Relaxed structures from a DFT study of these cases:
- the reaction C2H5O* + H2O → EtOH + OH* at a full inhibitor layer of ethanol (bound by EtOH + OH* → C2H5O* + H2O; 3.4 per nm²) on amorphous SiO2 with 4.1 OH per nm²
- H2O adsorbed on a full inhibitor layer of ethanol (bound by EtOH + OH* → C2H5O* + H2O; 3.4 per nm²) on amorphous SiO2 with 4.1 OH per nm²

They can include metastable forms and reference structures, such as a clean host or a free molecule. Learned potentials proposed many of the starting structures, and made any amorphous part.

A slab (C10H34O61Si29), relaxed in r2SCAN+rVV10 with the first 34 atoms held:
134
Lattice="12.0481 0 0 -0.1842 12.0409 0 0 0 27.5" pbc="T T F"
H 6.495 8.504 6
H 1.397 2.37 6.221
H 5.891 4.253 6.189
H 11.44 11.547 6.235
O 0.269 11.591 6.618
O 0.771 2.226 6.933
O 8.161 3.645 7.092
H 10.633 4.226 7.212
Si 6.606 3.958 7.436
Si 6.571 8.685 7.449
Si 0.771 0.764 7.654
O 7.192 10.182 7.743
H 2.94 4.14 7.884
Si 9.444 3.98 8.027
O 5.941 2.668 8.148
O 7.549 7.546 8.092
O 5.076 8.57 8.086
O 2.237 0.405 8.21
O 6.488 5.182 8.481
O 9.145 0.083 8.704
O 11.695 0.874 8.784
O 9.067 5.368 8.81
O 3.884 10.753 8.875
O 9.703 2.679 8.951
Si 7.654 6.183 8.968
Si 7.948 10.878 9
Si 3.326 0.06 9.347
Si 10.2 1.178 9.301
Si 4.285 9.267 9.312
O 8.806 9.659 9.647
O 2.968 8.441 9.835
O 6.863 11.426 10.101
O 5.329 9.28 10.562
O 2.308 11.819 10.685
Si 3.014 4.295 9.33
O 3.022 5.892 9.453
O 4.468 1.163 9.66
Si 5.36 2.513 9.657
O 4.378 3.741 9.991
O 1.801 3.604 10.159
O 7.329 6.452 10.524
Si 2.855 7.019 10.565
O 6.552 2.624 10.751
O 10.346 1.103 10.905
Si 9.188 9.486 11.218
O 1.402 6.781 11.257
O 10.667 10.041 11.489
O 11.735 3.278 11.569
O 4.134 7.026 11.577
Si 1.301 3.317 11.675
O 9.027 7.972 11.738
Si 7.095 11.492 11.715
O 9.038 3.174 11.773
Si 10.45 2.366 11.929
Si 4.989 8.384 11.911
Si 7.593 2.454 11.977
Si 7.704 7.059 11.969
Si 2.009 0.29 12.136
O 7.929 0.875 12.066
O 8.156 10.353 12.098
O 1.969 1.926 12.224
O 0.323 11.826 12.374
O 6.422 7.93 12.511
O 1.707 4.583 12.649
Si 1.169 6.128 12.726
O 5.848 11.307 12.733
Si 11.385 10.637 12.804
O 4.008 9.233 12.877
O 8.063 5.927 13.041
O 2.758 11.61 13.256
O 10.741 1.815 13.41
O 6.991 2.854 13.423
O 11.719 6.124 13.359
O 0.195 9.385 13.37
O 1.934 7.216 13.686
Si 3.383 10.274 13.948
O 10.321 11.276 13.867
Si 1.13 8.493 14.343
H 5.603 6.453 14.439
Si 5.933 11.378 14.388
Si 10.187 0.731 14.472
Si 8.512 5.679 14.586
H 8.239 8.917 14.642
O 9.077 4.174 14.682
O 8.679 1.176 14.806
Si 7.277 2.008 14.798
O 6.118 0.871 14.851
Si 11.327 6.458 14.927
O 2.276 9.505 14.869
O 4.566 10.712 14.942
H 5.76 4.795 15.043
O 9.743 6.683 15.02
O 7.228 10.657 14.995
H 6.553 8.694 15.128
H 1.122 3.056 15.277
C 5.909 5.847 15.298
C 7.457 9.281 15.314
H 0.534 11.986 15.27
H 1.774 5.484 15.424
O 0.106 7.8 15.397
H 9.345 3.85 15.582
O 7.295 6.088 15.568
O 10.992 0.855 15.885
O 11.804 5.248 15.912
O 7.07 2.946 16.089
C 0.15 0.132 16.19
C 1.416 3.522 16.22
C 1.152 5.007 16.187
H 4.042 6.072 16.326
H 11.108 10.216 16.283
H 2.481 3.337 16.38
C 5.106 6.219 16.522
H 10.469 2.451 16.732
H 0.757 0.789 16.814
H 10.82 3.954 16.796
H 5.264 7.267 16.786
C 7.888 9.172 16.756
H 8.776 9.783 16.93
C 11.701 10.883 16.91
H 0.862 3.049 17.033
O 10.11 3.319 16.988
H 8.117 8.134 16.996
H 1.39 5.478 17.144
H 5.541 2.098 17.192
H 0.579 10.369 17.176
H 7.483 0.513 17.333
C 6.56 2.472 17.342
H 5.396 5.602 17.373
H 7.095 9.523 17.419
H 11.142 11.088 17.824
C 7.436 1.405 17.962
H 6.513 3.351 17.988
H 8.446 1.785 18.111
H 7.026 1.112 18.931

A slab (C10H34O61Si29), relaxed in r2SCAN+rVV10 with the first 34 atoms held:
134
Lattice="12.0481 0 0 -0.1842 12.0409 0 0 0 27.5" pbc="T T F"
H 6.495 8.504 6
H 1.397 2.37 6.221
H 5.891 4.253 6.189
H 11.44 11.547 6.235
O 0.269 11.591 6.618
O 0.771 2.226 6.933
O 8.161 3.645 7.092
H 10.633 4.226 7.212
Si 6.606 3.958 7.436
Si 6.571 8.685 7.449
Si 0.771 0.764 7.654
O 7.192 10.182 7.743
H 2.94 4.14 7.884
Si 9.444 3.98 8.027
O 5.941 2.668 8.148
O 7.549 7.546 8.092
O 5.076 8.57 8.086
O 2.237 0.405 8.21
O 6.488 5.182 8.481
O 9.145 0.083 8.704
O 11.695 0.874 8.784
O 9.067 5.368 8.81
O 3.884 10.753 8.875
O 9.703 2.679 8.951
Si 7.654 6.183 8.968
Si 7.948 10.878 9
Si 3.326 0.06 9.347
Si 10.2 1.178 9.301
Si 4.285 9.267 9.312
O 8.806 9.659 9.647
O 2.968 8.441 9.835
O 6.863 11.426 10.101
O 5.329 9.28 10.562
O 2.308 11.819 10.685
Si 3.013 4.294 9.329
O 3.011 5.891 9.459
O 4.466 1.165 9.659
Si 5.36 2.514 9.657
O 4.381 3.745 9.99
O 1.805 3.593 10.156
O 7.326 6.452 10.524
Si 2.852 7.02 10.569
O 6.549 2.62 10.754
O 10.346 1.103 10.903
Si 9.186 9.485 11.22
O 1.404 6.787 11.271
O 10.662 10.043 11.5
O 11.735 3.282 11.561
O 4.135 7.025 11.576
Si 1.303 3.314 11.672
O 9.025 7.97 11.736
Si 7.094 11.493 11.715
O 9.037 3.178 11.765
Si 10.449 2.372 11.92
Si 4.988 8.385 11.911
Si 7.594 2.453 11.977
Si 7.7 7.059 11.968
Si 2.008 0.286 12.137
O 7.933 0.874 12.069
O 8.151 10.351 12.098
O 1.965 1.923 12.227
O 0.324 11.821 12.378
O 6.421 7.932 12.511
O 1.713 4.58 12.644
Si 1.175 6.124 12.737
O 5.845 11.311 12.73
Si 11.385 10.635 12.816
O 4.005 9.232 12.876
O 8.053 5.925 13.042
O 2.761 11.61 13.257
O 10.735 1.823 13.401
O 7 2.852 13.426
O 11.727 6.112 13.373
O 0.196 9.379 13.374
O 1.938 7.207 13.703
Si 3.384 10.273 13.95
O 10.325 11.283 13.88
Si 1.133 8.49 14.349
H 5.605 6.461 14.433
Si 5.936 11.378 14.385
Si 10.189 0.744 14.47
H 8.192 8.921 14.511
Si 8.505 5.694 14.589
O 9.07 4.189 14.698
O 8.684 1.177 14.827
Si 7.278 2.007 14.803
O 6.119 0.87 14.852
Si 11.317 6.466 14.932
O 2.277 9.504 14.872
O 4.571 10.709 14.94
O 9.735 6.705 15.002
O 7.238 10.668 14.984
H 5.746 4.818 15.082
H 0.928 1.091 15.183
C 5.904 5.875 15.309
H 6.597 8.711 15.251
C 7.519 9.299 15.285
O 0.107 7.8 15.404
H 1.738 5.441 15.544
H 9.32 3.865 15.601
O 7.293 6.108 15.574
H 0.281 11.507 15.724
H 1.131 3.804 15.799
C 0.364 0.534 15.942
O 11.024 0.899 15.866
O 11.742 5.259 15.939
O 7.062 2.951 16.088
C 1.055 4.838 16.15
H 4.035 6.162 16.319
C 5.102 6.288 16.52
C 8.167 9.22 16.645
H 9.093 9.799 16.655
H 10.462 2.475 16.752
H 10.774 3.989 16.829
H 5.281 7.337 16.765
H 8.396 8.183 16.885
O 10.088 3.33 17.027
H 5.513 2.118 17.174
C 0.881 0.839 17.326
C 6.53 2.492 17.337
H 7.449 0.533 17.362
H 1.931 0.552 17.401
H 5.37 5.682 17.386
H 7.499 9.621 17.411
H 0.797 1.905 17.548
C 1.405 4.956 17.614
H 2.413 4.575 17.79
H 1.366 5.998 17.934
C 7.395 1.431 17.982
H 6.473 3.378 17.973
H 0.314 0.288 18.076
H 8.403 1.811 18.141
H 0.707 4.381 18.226
H 6.97 1.148 18.948

A slab (C10H32O60Si29), relaxed in r2SCAN+rVV10 with the first 34 atoms held:
131
Lattice="12.0481 0 0 -0.1842 12.0409 0 0 0 27.5" pbc="T T F"
H 6.495 8.504 6
H 1.397 2.37 6.221
H 5.891 4.253 6.189
H 11.44 11.547 6.235
O 0.269 11.591 6.618
O 0.771 2.226 6.933
O 8.161 3.645 7.092
H 10.633 4.226 7.212
Si 6.606 3.958 7.436
Si 6.571 8.685 7.449
Si 0.771 0.764 7.654
O 7.192 10.182 7.743
H 2.94 4.14 7.884
Si 9.444 3.98 8.027
O 5.941 2.668 8.148
O 7.549 7.546 8.092
O 5.076 8.57 8.086
O 2.237 0.405 8.21
O 6.488 5.182 8.481
O 9.145 0.083 8.704
O 11.695 0.874 8.784
O 9.067 5.368 8.81
O 3.884 10.753 8.875
O 9.703 2.679 8.951
Si 7.654 6.183 8.968
Si 7.948 10.878 9
Si 3.326 0.06 9.347
Si 10.2 1.178 9.301
Si 4.285 9.267 9.312
O 8.806 9.659 9.647
O 2.968 8.441 9.835
O 6.863 11.426 10.101
O 5.329 9.28 10.562
O 2.308 11.819 10.685
Si 3.011 4.294 9.332
O 2.999 5.888 9.472
O 4.472 1.164 9.663
Si 5.364 2.516 9.661
O 4.382 3.745 9.991
O 1.803 3.582 10.153
O 7.317 6.46 10.52
Si 2.846 7.024 10.58
O 6.56 2.635 10.765
O 10.332 1.074 10.902
Si 9.201 9.488 11.216
O 1.405 6.798 11.294
O 10.679 10.037 11.487
O 11.748 3.236 11.579
O 4.137 7.028 11.578
Si 1.319 3.306 11.677
O 9.026 7.973 11.724
Si 7.093 11.476 11.716
O 9.066 3.152 11.846
Si 10.48 2.308 11.939
Si 4.976 8.394 11.914
Si 7.593 2.434 11.994
Si 7.686 7.089 11.957
Si 2.014 0.286 12.14
O 7.926 0.863 12.065
O 8.168 10.354 12.097
O 1.991 1.922 12.23
O 0.321 11.837 12.362
O 6.416 7.962 12.509
O 1.714 4.58 12.633
O 5.852 11.294 12.737
Si 1.172 6.123 12.759
Si 11.413 10.621 12.803
O 3.988 9.237 12.872
O 8.018 5.964 13.042
O 0.259 9.38 13.327
O 2.754 11.607 13.265
O 10.739 1.777 13.427
O 11.717 6.1 13.377
O 7.05 2.844 13.463
H 9.259 3.884 13.678
O 1.934 7.189 13.737
O 10.352 11.242 13.879
Si 3.375 10.27 13.96
Si 1.136 8.488 14.361
Si 5.942 11.353 14.396
Si 10.223 0.687 14.517
O 9.272 4.271 14.562
Si 8.562 5.736 14.561
H 5.643 6.496 14.608
H 8.206 8.86 14.628
H 11.912 3.724 14.668
O 8.705 1.126 14.835
Si 7.311 1.965 14.832
O 6.144 0.846 14.863
Si 11.328 6.477 14.948
O 2.28 9.501 14.889
O 4.568 10.702 14.943
H 5.818 4.768 14.957
O 9.74 6.782 14.982
O 7.231 10.617 14.991
H 6.531 8.667 15.178
H 2.206 4.4 15.316
C 7.452 9.242 15.321
H 0.611 12.036 15.293
C 5.974 5.77 15.359
O 0.063 7.853 15.39
O 7.372 5.98 15.614
C 0.123 3.978 15.698
H 1.867 2.726 15.753
O 11.026 0.815 15.909
C 1.596 3.764 15.96
O 11.824 5.341 15.967
O 7.134 2.952 16.08
C 0.222 0.171 16.212
H 11.557 3.352 16.346
H 11.291 10.21 16.353
H 4.147 5.836 16.478
C 5.218 5.955 16.651
C 7.934 9.142 16.747
H 0.795 0.874 16.821
H 8.844 9.73 16.881
H 1.842 3.986 16.999
H 8.148 8.102 16.989
C 11.856 10.92 16.959
H 5.395 6.951 17.062
H 9.588 2.603 17.212
H 0.764 10.461 17.22
C 7.449 2.595 17.433
H 5.536 5.214 17.386
H 7.174 9.518 17.435
H 7.38 1.508 17.56
H 8.89 4.174 17.648
C 8.823 3.097 17.811
H 11.299 11.11 17.878
H 6.677 3.049 18.058
H 9.021 2.889 18.864

A slab (C8H28O60Si29), relaxed in r2SCAN+rVV10 with the first 34 atoms held:
125
Lattice="12.0481 0 0 -0.1842 12.0409 0 0 0 27.5" pbc="T T F"
H 6.495 8.504 6
H 1.397 2.37 6.221
H 5.891 4.253 6.189
H 11.44 11.547 6.235
O 0.269 11.591 6.618
O 0.771 2.226 6.933
O 8.161 3.645 7.092
H 10.633 4.226 7.212
Si 6.606 3.958 7.436
Si 6.571 8.685 7.449
Si 0.771 0.764 7.654
O 7.192 10.182 7.743
H 2.94 4.14 7.884
Si 9.444 3.98 8.027
O 5.941 2.668 8.148
O 7.549 7.546 8.092
O 5.076 8.57 8.086
O 2.237 0.405 8.21
O 6.488 5.182 8.481
O 9.145 0.083 8.704
O 11.695 0.874 8.784
O 9.067 5.368 8.81
O 3.884 10.753 8.875
O 9.703 2.679 8.951
Si 7.654 6.183 8.968
Si 7.948 10.878 9
Si 3.326 0.06 9.347
Si 10.2 1.178 9.301
Si 4.285 9.267 9.312
O 8.806 9.659 9.647
O 2.968 8.441 9.835
O 6.863 11.426 10.101
O 5.329 9.28 10.562
O 2.308 11.819 10.685
Si 3.014 4.295 9.332
O 3.011 5.891 9.462
O 4.472 1.164 9.663
Si 5.364 2.515 9.661
O 4.385 3.746 9.991
O 1.809 3.588 10.157
O 7.304 6.463 10.514
Si 2.85 7.021 10.575
O 6.558 2.635 10.767
O 10.327 1.074 10.903
Si 9.194 9.486 11.22
O 1.409 6.787 11.282
O 10.672 10.025 11.512
O 11.742 3.239 11.556
O 4.138 7.027 11.576
Si 1.312 3.306 11.676
O 9.013 7.969 11.725
Si 7.09 11.482 11.716
O 9.063 3.16 11.841
Si 10.477 2.316 11.931
Si 4.972 8.395 11.913
Si 7.592 2.44 11.996
Si 7.672 7.087 11.95
Si 2.008 0.28 12.14
O 7.923 0.867 12.071
O 8.16 10.355 12.097
O 1.974 1.916 12.225
O 0.32 11.815 12.367
O 6.41 7.963 12.514
O 1.693 4.575 12.642
Si 1.166 6.123 12.75
O 5.843 11.303 12.732
Si 11.402 10.616 12.828
O 3.986 9.238 12.871
O 7.991 5.943 13.022
O 11.703 6.142 13.344
O 2.749 11.602 13.265
O 10.737 1.804 13.426
O 0.22 9.368 13.385
O 7.057 2.857 13.466
H 9.29 3.885 13.725
O 1.939 7.189 13.72
O 10.349 11.265 13.895
Si 3.372 10.267 13.961
Si 1.14 8.468 14.374
Si 5.934 11.364 14.39
Si 10.225 0.715 14.521
Si 8.538 5.767 14.542
H 5.641 6.417 14.53
O 9.285 4.312 14.592
H 8.174 8.878 14.558
O 8.704 1.14 14.84
Si 7.307 1.971 14.832
O 6.135 0.858 14.856
Si 11.292 6.482 14.916
O 9.711 6.837 14.914
O 2.284 9.489 14.89
O 4.566 10.706 14.942
O 7.229 10.639 14.98
H 5.783 4.754 15.129
H 0.819 0.179 15.212
H 6.555 8.694 15.256
C 7.484 9.271 15.308
C 5.956 5.802 15.38
O 0.107 7.782 15.421
O 7.361 6.011 15.606
H 11.134 4.477 15.773
O 11.027 0.877 15.91
O 11.68 5.262 15.902
O 7.145 2.96 16.082
C 0.285 0.338 16.157
H 11.512 10.33 16.38
H 4.134 6.044 16.479
C 5.206 6.185 16.63
H 0.835 1.1 16.713
C 8.093 9.2 16.686
H 9.016 9.782 16.718
H 5.385 7.232 16.885
H 8.322 8.165 16.937
C 0.005 11.093 16.943
H 9.654 2.797 17.155
H 1.002 10.71 17.166
C 7.524 2.626 17.425
H 7.404 9.602 17.431
H 5.524 5.566 17.47
H 7.544 1.537 17.551
H 8.842 4.312 17.612
C 8.865 3.233 17.769
H 11.524 11.262 17.882
H 6.737 3.02 18.072
H 9.102 3.04 18.817
